Relaxed structures from a DFT study of the etch step *AlI + *I → AlI2(g) (the Al is an adatom, and takes I from the terrace) on Al(111) with 3.6 I per nm² on its terrace

They can include metastable forms and reference structures, such as a clean host or a free molecule. Learned potentials proposed many of the starting structures, and made any amorphous part.

A slab (Al65I5), relaxed in r2SCAN+rVV10 with the first 32 atoms held:
70
Lattice="11.281 0 0 -5.6405 9.7696 0 0 0 25" pbc="T T F"
Al 0 1.628 6
Al 2.82 1.628 6
Al 5.641 1.628 6
Al 8.461 1.628 6
Al -1.41 4.071 6
Al 1.41 4.071 6
Al 4.23 4.071 6
Al 7.051 4.071 6
Al -2.82 6.513 6
Al 0 6.513 6
Al 2.82 6.513 6
Al 5.641 6.513 6
Al -4.23 8.956 6
Al -1.41 8.956 6
Al 1.41 8.956 6
Al 4.23 8.956 6
Al 1.41 0.814 8.303
Al 4.23 0.814 8.303
Al 7.051 0.814 8.303
Al 9.871 0.814 8.303
Al 0 3.257 8.303
Al 2.82 3.257 8.303
Al 5.64 3.257 8.303
Al 8.461 3.257 8.303
Al -1.41 5.699 8.303
Al 1.41 5.699 8.303
Al 4.23 5.699 8.303
Al 7.051 5.699 8.303
Al -2.82 8.141 8.303
Al 0 8.141 8.303
Al 2.82 8.141 8.303
Al 5.641 8.141 8.303
Al 4.226 2.45 10.64
Al 1.423 2.459 10.597
Al 7.056 2.464 10.563
Al 9.853 2.463 10.562
Al -2.809 4.884 10.615
Al 0.011 4.87 10.568
Al 2.822 4.865 10.575
Al 5.657 4.885 10.584
Al -4.211 7.327 10.57
Al -1.429 7.343 10.623
Al 4.229 7.345 10.567
Al 1.41 7.351 10.555
Al 2.818 9.749 10.605
Al -2.808 9.762 10.576
Al -0.003 9.766 10.575
Al 5.628 9.766 10.555
Al -0.038 1.632 12.84
Al 8.446 1.629 12.805
Al 0.034 6.509 12.818
Al 2.829 6.49 12.796
Al -4.291 8.968 12.813
Al 2.789 1.56 12.897
Al 5.646 1.629 12.894
Al -1.387 4.088 12.947
Al 4.293 4.115 12.921
Al -2.813 6.536 12.945
Al 5.656 6.542 12.863
Al 1.404 4.062 13.027
Al 7.067 4.102 12.964
Al -1.387 8.953 12.99
Al 1.395 8.954 12.981
Al 4.214 8.96 12.978
Al 3.567 2.803 15.076
I 8.49 3.597 15.429
I -2.27 7.867 15.463
I 2.79 8.779 15.485
I 1.462 4.121 15.976
I 4.946 1.857 16.945

A slab (Al65I5), relaxed in r2SCAN+rVV10 with the first 32 atoms held:
70
Lattice="11.281 0 0 -5.6405 9.7696 0 0 0 25" pbc="T T F"
Al 0 1.628 6
Al 2.82 1.628 6
Al 5.641 1.628 6
Al 8.461 1.628 6
Al -1.41 4.071 6
Al 1.41 4.071 6
Al 4.23 4.071 6
Al 7.051 4.071 6
Al -2.82 6.513 6
Al 0 6.513 6
Al 2.82 6.513 6
Al 5.641 6.513 6
Al -4.23 8.956 6
Al -1.41 8.956 6
Al 1.41 8.956 6
Al 4.23 8.956 6
Al 1.41 0.814 8.303
Al 4.23 0.814 8.303
Al 7.051 0.814 8.303
Al 9.871 0.814 8.303
Al 0 3.257 8.303
Al 2.82 3.257 8.303
Al 5.64 3.257 8.303
Al 8.461 3.257 8.303
Al -1.41 5.699 8.303
Al 1.41 5.699 8.303
Al 4.23 5.699 8.303
Al 7.051 5.699 8.303
Al -2.82 8.141 8.303
Al 0 8.141 8.303
Al 2.82 8.141 8.303
Al 5.641 8.141 8.303
Al 4.229 7.337 10.52
Al 0.01 0.031 10.585
Al 8.429 0 10.599
Al 1.404 2.439 10.603
Al 7.04 2.441 10.572
Al 9.878 2.424 10.559
Al 0.028 4.892 10.61
Al 2.801 4.876 10.577
Al 5.658 4.87 10.574
Al 8.431 4.882 10.619
Al -4.209 7.317 10.555
Al -1.408 7.301 10.573
Al 1.388 7.332 10.569
Al -2.812 9.767 10.565
Al 0.014 9.76 10.59
Al 4.224 2.447 10.651
Al -1.401 4.029 12.798
Al 2.834 6.573 12.781
Al 5.636 6.562 12.788
Al -4.212 8.938 12.845
Al 4.242 8.969 12.804
Al 2.797 1.599 12.888
Al 5.645 1.619 12.869
Al 8.461 1.615 12.903
Al 4.233 4.198 12.864
Al -1.416 8.896 12.871
Al 7.046 4.049 13.024
Al 1.421 4.064 12.985
Al -2.813 6.488 12.97
Al -0.016 6.507 12.974
Al 1.392 8.938 13.009
Al -0.011 1.617 13.102
Al 4.216 2.586 14.905
I 0.924 5.436 15.45
I 7.524 0.077 15.524
I 7.601 5.288 15.495
I 0.388 1.138 15.679
I 4.3 2.748 17.375

A slab (Al65I5), relaxed in r2SCAN+rVV10 with the first 32 atoms held:
70
Lattice="11.281 0 0 -5.6405 9.7696 0 0 0 25" pbc="T T F"
Al 0 1.628 6
Al 2.82 1.628 6
Al 5.641 1.628 6
Al 8.461 1.628 6
Al -1.41 4.071 6
Al 1.41 4.071 6
Al 4.23 4.071 6
Al 7.051 4.071 6
Al -2.82 6.513 6
Al 0 6.513 6
Al 2.82 6.513 6
Al 5.641 6.513 6
Al -4.23 8.956 6
Al -1.41 8.956 6
Al 1.41 8.956 6
Al 4.23 8.956 6
Al 1.41 0.814 8.303
Al 4.23 0.814 8.303
Al 7.051 0.814 8.303
Al 9.871 0.814 8.303
Al 0 3.257 8.303
Al 2.82 3.257 8.303
Al 5.64 3.257 8.303
Al 8.461 3.257 8.303
Al -1.41 5.699 8.303
Al 1.41 5.699 8.303
Al 4.23 5.699 8.303
Al 7.051 5.699 8.303
Al -2.82 8.141 8.303
Al 0 8.141 8.303
Al 2.82 8.141 8.303
Al 5.641 8.141 8.303
Al 9.874 2.423 10.547
Al 4.23 7.34 10.512
Al 0.032 0.008 10.608
Al 8.428 0 10.6
Al 1.416 2.441 10.575
Al 4.233 2.445 10.642
Al 7.044 2.442 10.571
Al 0.027 4.884 10.623
Al 2.801 4.873 10.573
Al 5.659 4.873 10.572
Al 8.432 4.885 10.622
Al -4.206 7.328 10.561
Al -1.412 7.298 10.584
Al 1.385 7.329 10.565
Al -2.827 9.756 10.587
Al 0.009 9.755 10.591
Al -1.411 4.015 12.809
Al 2.824 6.565 12.772
Al 5.632 6.567 12.775
Al 4.226 8.955 12.785
Al 2.814 1.62 12.859
Al 5.66 1.614 12.861
Al 8.467 1.608 12.927
Al 4.231 4.206 12.855
Al -1.412 8.891 12.876
Al -0.008 1.607 12.963
Al 1.414 4.045 13.011
Al 7.043 4.048 13.014
Al -2.814 6.489 12.989
Al -0.014 6.487 12.986
Al -4.214 8.933 12.994
Al 1.392 8.93 13.018
Al 4.245 2.59 14.883
I 7.629 0.114 15.528
I 0.752 0.262 15.495
I 0.892 5.294 15.492
I 7.583 5.312 15.498
I 4.24 2.67 17.361

A slab (Al64I3), relaxed in r2SCAN+rVV10 with the first 32 atoms held:
67
Lattice="11.281 0 0 -5.6405 9.7696 0 0 0 25" pbc="T T F"
Al 0 1.628 6
Al 2.82 1.628 6
Al 5.641 1.628 6
Al 8.461 1.628 6
Al -1.41 4.071 6
Al 1.41 4.071 6
Al 4.23 4.071 6
Al 7.051 4.071 6
Al -2.82 6.513 6
Al 0 6.513 6
Al 2.82 6.513 6
Al 5.641 6.513 6
Al -4.23 8.956 6
Al -1.41 8.956 6
Al 1.41 8.956 6
Al 4.23 8.956 6
Al 1.41 0.814 8.303
Al 4.23 0.814 8.303
Al 7.051 0.814 8.303
Al 9.871 0.814 8.303
Al 0 3.257 8.303
Al 2.82 3.257 8.303
Al 5.64 3.257 8.303
Al 8.461 3.257 8.303
Al -1.41 5.699 8.303
Al 1.41 5.699 8.303
Al 4.23 5.699 8.303
Al 7.051 5.699 8.303
Al -2.82 8.141 8.303
Al 0 8.141 8.303
Al 2.82 8.141 8.303
Al 5.641 8.141 8.303
Al -1.412 2.446 10.546
Al 2.805 0.014 10.632
Al 1.433 2.423 10.57
Al 4.225 2.431 10.583
Al 7.052 2.458 10.566
Al 0.006 4.884 10.567
Al 2.829 4.876 10.57
Al 5.66 4.88 10.578
Al 8.438 4.906 10.619
Al -4.217 7.331 10.579
Al -1.413 7.326 10.572
Al 1.425 7.343 10.568
Al 4.23 7.345 10.564
Al 2.825 9.745 10.625
Al -5.634 9.756 10.571
Al 0.017 9.761 10.569
Al -0.041 1.643 12.817
Al 8.453 1.674 12.839
Al -1.389 4.078 12.835
Al 2.811 6.466 12.823
Al 5.601 6.541 12.83
Al 5.649 1.624 12.887
Al 1.416 4.046 12.868
Al 4.233 4.053 12.886
Al 0.013 6.501 12.873
Al -1.374 8.932 12.862
Al 2.833 1.625 12.992
Al 7.042 4.075 12.977
Al -2.8 6.529 12.982
Al -4.234 8.939 12.969
Al 1.414 8.96 12.973
Al 4.237 8.976 12.976
I 1.911 0.527 15.496
I 7.547 5.443 15.496
I 2.891 8.75 15.492

A slab (Al64I3), relaxed in r2SCAN+rVV10 with the first 32 atoms held:
67
Lattice="11.281 0 0 -5.6405 9.7696 0 0 0 25" pbc="T T F"
Al 0 1.628 6
Al 2.82 1.628 6
Al 5.641 1.628 6
Al 8.461 1.628 6
Al -1.41 4.071 6
Al 1.41 4.071 6
Al 4.23 4.071 6
Al 7.051 4.071 6
Al -2.82 6.513 6
Al 0 6.513 6
Al 2.82 6.513 6
Al 5.641 6.513 6
Al -4.23 8.956 6
Al -1.41 8.956 6
Al 1.41 8.956 6
Al 4.23 8.956 6
Al 1.41 0.814 8.303
Al 4.23 0.814 8.303
Al 7.051 0.814 8.303
Al 9.871 0.814 8.303
Al 0 3.257 8.303
Al 2.82 3.257 8.303
Al 5.64 3.257 8.303
Al 8.461 3.257 8.303
Al -1.41 5.699 8.303
Al 1.41 5.699 8.303
Al 4.23 5.699 8.303
Al 7.051 5.699 8.303
Al -2.82 8.141 8.303
Al 0 8.141 8.303
Al 2.82 8.141 8.303
Al 5.641 8.141 8.303
Al 5.641 4.885 10.542
Al 5.649 0.017 10.561
Al 8.461 0.016 10.577
Al 4.244 2.433 10.566
Al 7.058 2.412 10.625
Al 9.862 2.435 10.583
Al 1.408 2.453 10.583
Al -2.819 4.902 10.566
Al 0.014 4.877 10.579
Al 2.789 4.892 10.624
Al -4.207 7.35 10.625
Al -1.428 7.326 10.561
Al 1.42 7.312 10.561
Al 4.215 7.32 10.567
Al -5.63 9.766 10.584
Al -2.834 9.762 10.577
Al 4.259 4.048 12.831
Al 7.055 4.109 12.833
Al -0.049 6.527 12.817
Al 5.606 6.499 12.833
Al 1.423 8.907 12.817
Al -1.374 8.991 12.816
Al -0.001 1.627 12.908
Al 2.831 1.631 12.883
Al -1.42 4.078 12.883
Al 4.227 8.943 12.885
Al 5.647 1.637 12.984
Al 8.48 1.631 12.979
Al 1.402 4.051 12.982
Al -2.831 6.515 12.984
Al 2.823 6.501 12.981
Al -4.243 8.97 12.982
I 7.033 1.51 15.496
I 1.978 5.352 15.496
I -3.381 7.807 15.497

A slab (Al64I3), relaxed in r2SCAN+rVV10 with the first 32 atoms held:
67
Lattice="11.281 0 0 -5.6405 9.7696 0 0 0 25" pbc="T T F"
Al 0 1.628 6
Al 2.82 1.628 6
Al 5.641 1.628 6
Al 8.461 1.628 6
Al -1.41 4.071 6
Al 1.41 4.071 6
Al 4.23 4.071 6
Al 7.051 4.071 6
Al -2.82 6.513 6
Al 0 6.513 6
Al 2.82 6.513 6
Al 5.641 6.513 6
Al -4.23 8.956 6
Al -1.41 8.956 6
Al 1.41 8.956 6
Al 4.23 8.956 6
Al 1.41 0.814 8.303
Al 4.23 0.814 8.303
Al 7.051 0.814 8.303
Al 9.871 0.814 8.303
Al 0 3.257 8.303
Al 2.82 3.257 8.303
Al 5.64 3.257 8.303
Al 8.461 3.257 8.303
Al -1.41 5.699 8.303
Al 1.41 5.699 8.303
Al 4.23 5.699 8.303
Al 7.051 5.699 8.303
Al -2.82 8.141 8.303
Al 0 8.141 8.303
Al 2.82 8.141 8.303
Al 5.641 8.141 8.303
Al 5.631 0.005 10.578
Al 11.248 0.009 10.606
Al 1.399 2.428 10.565
Al 7.034 2.435 10.559
Al 9.879 2.426 10.576
Al 4.256 2.451 10.632
Al -2.814 4.897 10.565
Al 0.006 4.881 10.568
Al 2.841 4.87 10.573
Al 5.63 4.869 10.58
Al -4.212 7.315 10.564
Al -1.424 7.335 10.623
Al 1.414 7.322 10.57
Al 4.232 7.333 10.584
Al -2.808 9.755 10.553
Al 2.833 9.765 10.581
Al 2.788 1.593 12.834
Al 8.412 1.657 12.82
Al 7.088 4.108 12.827
Al 0.04 6.493 12.841
Al -4.247 8.948 12.784
Al 1.422 4.048 12.88
Al -1.392 4.075 12.868
Al 2.837 6.504 12.896
Al 5.65 6.515 12.875
Al 1.406 8.955 12.881
Al -0.008 1.641 12.974
Al 5.625 1.612 12.994
Al 4.22 4.074 12.987
Al -2.799 6.504 12.984
Al 4.213 8.939 12.982
Al -1.398 8.961 12.978
I 10.389 0.518 15.484
I 5.068 2.912 15.504
I -2.264 7.837 15.493

A slab (Al64I3), relaxed in r2SCAN+rVV10 with the first 32 atoms held:
67
Lattice="11.281 0 0 -5.6405 9.7696 0 0 0 25" pbc="T T F"
Al 0 1.628 6
Al 2.82 1.628 6
Al 5.641 1.628 6
Al 8.461 1.628 6
Al -1.41 4.071 6
Al 1.41 4.071 6
Al 4.23 4.071 6
Al 7.051 4.071 6
Al -2.82 6.513 6
Al 0 6.513 6
Al 2.82 6.513 6
Al 5.641 6.513 6
Al -4.23 8.956 6
Al -1.41 8.956 6
Al 1.41 8.956 6
Al 4.23 8.956 6
Al 1.41 0.814 8.303
Al 4.23 0.814 8.303
Al 7.051 0.814 8.303
Al 9.871 0.814 8.303
Al 0 3.257 8.303
Al 2.82 3.257 8.303
Al 5.64 3.257 8.303
Al 8.461 3.257 8.303
Al -1.41 5.699 8.303
Al 1.41 5.699 8.303
Al 4.23 5.699 8.303
Al 7.051 5.699 8.303
Al -2.82 8.141 8.303
Al 0 8.141 8.303
Al 2.82 8.141 8.303
Al 5.641 8.141 8.303
Al 0.001 0.017 10.585
Al 2.825 0.01 10.577
Al 8.448 -0.001 10.586
Al -1.404 2.434 10.581
Al 1.401 2.41 10.621
Al 4.216 2.44 10.554
Al 7.047 2.46 10.567
Al -0.003 4.884 10.555
Al 2.815 4.889 10.554
Al 5.663 4.906 10.625
Al 8.442 4.879 10.575
Al -1.407 7.35 10.56
Al 4.24 7.329 10.585
Al 7.039 7.319 10.565
Al 1.404 7.357 10.568
Al -0.001 9.75 10.632
Al 5.626 1.671 12.845
Al 1.401 4.085 12.833
Al 4.188 4.068 12.831
Al -2.772 6.522 12.815
Al 0.011 6.482 12.812
Al -4.224 8.903 12.834
Al 8.453 1.634 12.897
Al -1.408 4.06 12.874
Al 2.818 6.519 12.871
Al 4.23 8.951 12.899
Al -0.016 1.625 12.986
Al 2.83 1.63 12.974
Al 7.057 4.064 12.982
Al 5.622 6.509 12.986
Al -1.416 8.971 12.975
Al 1.422 8.968 12.988
I 1.431 1.413 15.494
I 6.493 5.34 15.498
I -0.017 8.765 15.494

A slab (Al64I3), relaxed in r2SCAN+rVV10 with the first 32 atoms held:
67
Lattice="11.281 0 0 -5.6405 9.7696 0 0 0 25" pbc="T T F"
Al 0 1.628 6
Al 2.82 1.628 6
Al 5.641 1.628 6
Al 8.461 1.628 6
Al -1.41 4.071 6
Al 1.41 4.071 6
Al 4.23 4.071 6
Al 7.051 4.071 6
Al -2.82 6.513 6
Al 0 6.513 6
Al 2.82 6.513 6
Al 5.641 6.513 6
Al -4.23 8.956 6
Al -1.41 8.956 6
Al 1.41 8.956 6
Al 4.23 8.956 6
Al 1.41 0.814 8.303
Al 4.23 0.814 8.303
Al 7.051 0.814 8.303
Al 9.871 0.814 8.303
Al 0 3.257 8.303
Al 2.82 3.257 8.303
Al 5.64 3.257 8.303
Al 8.461 3.257 8.303
Al -1.41 5.699 8.303
Al 1.41 5.699 8.303
Al 4.23 5.699 8.303
Al 7.051 5.699 8.303
Al -2.82 8.141 8.303
Al 0 8.141 8.303
Al 2.82 8.141 8.303
Al 5.641 8.141 8.303
Al 5.663 0.019 10.621
Al 7.044 2.435 10.569
Al -1.391 2.457 10.559
Al 1.412 2.461 10.577
Al 4.24 2.454 10.577
Al -2.807 4.873 10.568
Al 0.007 4.86 10.625
Al 2.825 4.874 10.572
Al 5.614 4.897 10.635
Al -1.413 7.33 10.553
Al 1.406 7.342 10.553
Al 4.24 7.31 10.581
Al 7.032 7.313 10.57
Al -2.82 9.769 10.566
Al 2.805 9.761 10.578
Al 5.641 9.76 10.571
Al 0.023 1.581 12.824
Al 8.52 1.645 12.818
Al 7.087 4.046 12.849
Al 2.764 6.542 12.827
Al -0.023 6.558 12.836
Al -1.447 8.952 12.83
Al 2.827 1.628 12.879
Al -2.826 6.499 12.873
Al -4.239 8.931 12.885
Al 4.223 8.939 12.87
Al 5.638 1.643 12.976
Al -1.4 4.087 12.973
Al 1.431 4.082 12.968
Al 4.229 4.052 12.993
Al 5.647 6.514 12.985
Al 1.401 8.964 12.983
I 6.536 0.505 15.494
I 0.039 3.849 15.481
I 4.729 5.403 15.498

A slab (Al64I3), relaxed in r2SCAN+rVV10 with the first 32 atoms held:
67
Lattice="11.281 0 0 -5.6405 9.7696 0 0 0 25" pbc="T T F"
Al 0 1.628 6
Al 2.82 1.628 6
Al 5.641 1.628 6
Al 8.461 1.628 6
Al -1.41 4.071 6
Al 1.41 4.071 6
Al 4.23 4.071 6
Al 7.051 4.071 6
Al -2.82 6.513 6
Al 0 6.513 6
Al 2.82 6.513 6
Al 5.641 6.513 6
Al -4.23 8.956 6
Al -1.41 8.956 6
Al 1.41 8.956 6
Al 4.23 8.956 6
Al 1.41 0.814 8.303
Al 4.23 0.814 8.303
Al 7.051 0.814 8.303
Al 9.871 0.814 8.303
Al 0 3.257 8.303
Al 2.82 3.257 8.303
Al 5.64 3.257 8.303
Al 8.461 3.257 8.303
Al -1.41 5.699 8.303
Al 1.41 5.699 8.303
Al 4.23 5.699 8.303
Al 7.051 5.699 8.303
Al -2.82 8.141 8.303
Al 0 8.141 8.303
Al 2.82 8.141 8.303
Al 5.641 8.141 8.303
Al 0.009 0.013 10.571
Al -1.389 2.435 10.566
Al 4.251 2.438 10.56
Al 1.391 2.455 10.626
Al 7.036 2.459 10.614
Al 0.013 4.874 10.563
Al 2.806 4.88 10.562
Al 5.655 4.876 10.574
Al 8.451 4.881 10.564
Al -4.226 7.327 10.582
Al -1.394 7.339 10.586
Al 1.402 7.338 10.587
Al 4.234 7.326 10.582
Al -2.801 9.764 10.567
Al 0.008 9.753 10.61
Al 2.82 9.765 10.573
Al 2.859 1.615 12.836
Al 8.489 1.617 12.847
Al -1.456 4.08 12.822
Al 4.187 4.093 12.824
Al 5.653 1.635 12.926
Al -2.833 6.517 12.874
Al -0.003 6.471 12.857
Al 2.812 6.516 12.877
Al 5.637 6.517 12.869
Al -4.219 8.959 12.886
Al 4.243 8.955 12.895
Al 0.013 1.61 12.978
Al 1.413 4.073 12.985
Al 7.048 4.093 12.977
Al -1.422 8.956 12.966
Al 1.442 8.968 12.957
I 0.568 2.96 15.501
I 6.067 3.073 15.462
I -0.022 8.421 15.46

A slab (Al65I5), relaxed in r2SCAN+rVV10 with the first 32 atoms held:
70
Lattice="11.281 0 0 -5.6405 9.7696 0 0 0 25" pbc="T T F"
Al 0 1.628 6
Al 2.82 1.628 6
Al 5.641 1.628 6
Al 8.461 1.628 6
Al -1.41 4.071 6
Al 1.41 4.071 6
Al 4.23 4.071 6
Al 7.051 4.071 6
Al -2.82 6.513 6
Al 0 6.513 6
Al 2.82 6.513 6
Al 5.641 6.513 6
Al -4.23 8.956 6
Al -1.41 8.956 6
Al 1.41 8.956 6
Al 4.23 8.956 6
Al 1.41 0.814 8.303
Al 4.23 0.814 8.303
Al 7.051 0.814 8.303
Al 9.871 0.814 8.303
Al 0 3.257 8.303
Al 2.82 3.257 8.303
Al 5.64 3.257 8.303
Al 8.461 3.257 8.303
Al -1.41 5.699 8.303
Al 1.41 5.699 8.303
Al 4.23 5.699 8.303
Al 7.051 5.699 8.303
Al -2.82 8.141 8.303
Al 0 8.141 8.303
Al 2.82 8.141 8.303
Al 5.641 8.141 8.303
Al 5.631 0.015 10.588
Al 11.261 0.015 10.604
Al -1.396 2.43 10.564
Al 1.405 2.45 10.576
Al 4.259 2.412 10.587
Al 7.024 2.428 10.567
Al -2.813 4.901 10.569
Al 0.027 4.875 10.557
Al 2.818 4.876 10.631
Al 5.636 4.889 10.573
Al -4.221 7.313 10.562
Al -1.435 7.336 10.624
Al 1.416 7.328 10.559
Al 4.23 7.33 10.591
Al -2.814 9.747 10.553
Al 2.841 9.764 10.554
Al 2.811 1.576 12.837
Al 8.434 1.648 12.788
Al 4.265 4.009 12.841
Al -1.398 4.07 12.844
Al 7.057 4.084 12.849
Al 0.014 6.495 12.813
Al -4.246 8.951 12.779
Al 1.404 8.973 12.833
Al 0.004 1.641 12.95
Al 5.659 6.527 12.886
Al 2.79 6.595 12.913
Al 1.416 4.053 13.037
Al -2.817 6.483 12.986
Al -1.406 8.939 12.962
Al 4.224 8.96 12.964
Al 5.643 1.603 13.129
Al 3.601 5.3 15.037
I 10.31 0.544 15.437
I -2.27 7.796 15.451
I 5.731 1.734 15.75
I 1.494 4.076 16.011
I 5.219 6.15 16.749

A slab (Al65I5), relaxed in r2SCAN+rVV10 with the first 32 atoms held:
70
Lattice="11.281 0 0 -5.6405 9.7696 0 0 0 25" pbc="T T F"
Al 0 1.628 6
Al 2.82 1.628 6
Al 5.641 1.628 6
Al 8.461 1.628 6
Al -1.41 4.071 6
Al 1.41 4.071 6
Al 4.23 4.071 6
Al 7.051 4.071 6
Al -2.82 6.513 6
Al 0 6.513 6
Al 2.82 6.513 6
Al 5.641 6.513 6
Al -4.23 8.956 6
Al -1.41 8.956 6
Al 1.41 8.956 6
Al 4.23 8.956 6
Al 1.41 0.814 8.303
Al 4.23 0.814 8.303
Al 7.051 0.814 8.303
Al 9.871 0.814 8.303
Al 0 3.257 8.303
Al 2.82 3.257 8.303
Al 5.64 3.257 8.303
Al 8.461 3.257 8.303
Al -1.41 5.699 8.303
Al 1.41 5.699 8.303
Al 4.23 5.699 8.303
Al 7.051 5.699 8.303
Al -2.82 8.141 8.303
Al 0 8.141 8.303
Al 2.82 8.141 8.303
Al 5.641 8.141 8.303
Al 2.824 0.019 10.621
Al 8.447 0.003 10.559
Al 1.423 2.442 10.572
Al 4.219 2.422 10.578
Al 7.069 2.441 10.562
Al 9.856 2.448 10.609
Al -2.805 4.866 10.562
Al -0.001 4.884 10.587
Al 2.81 4.888 10.582
Al 5.646 4.9 10.552
Al -1.413 7.333 10.571
Al 1.398 7.33 10.639
Al 4.251 7.325 10.561
Al 7.026 7.335 10.607
Al -5.627 9.766 10.555
Al -0.002 9.755 10.573
Al 0.012 1.607 12.84
Al 5.673 1.637 12.812
Al 7.034 4.095 12.838
Al -2.833 6.502 12.818
Al 2.891 6.51 12.84
Al 4.209 8.985 12.804
Al 8.459 1.617 12.928
Al 1.409 4.05 12.898
Al -1.399 4.065 12.947
Al 4.238 4.067 12.855
Al -0.095 6.512 12.937
Al -4.252 8.949 12.916
Al -1.436 8.961 12.945
Al 2.81 1.649 13.002
Al 5.647 6.495 12.981
Al 1.396 8.96 13.019
Al 1.446 6.408 15.036
I 8.691 3.171 15.432
I 3.632 0.768 15.488
I 6.052 7.698 15.472
I 1.695 8.771 16.089
I 1.632 4.461 16.621
